Relaxed crystal structures

Pu2Tc3Ru3B4 (P6/mmm), relaxed in PBE:
{"group": "P6/mmm", "cell": {"a": 5.549, "c": 6.022}, "sites": [["Pu", "2e", 0, 0, 0.2339], ["Ru", "3f", 0.5, 0, 0], ["Tc", "3g", 0.5, 0, 0.5], ["B", "4h", "1/3", "2/3", 0.245]]}
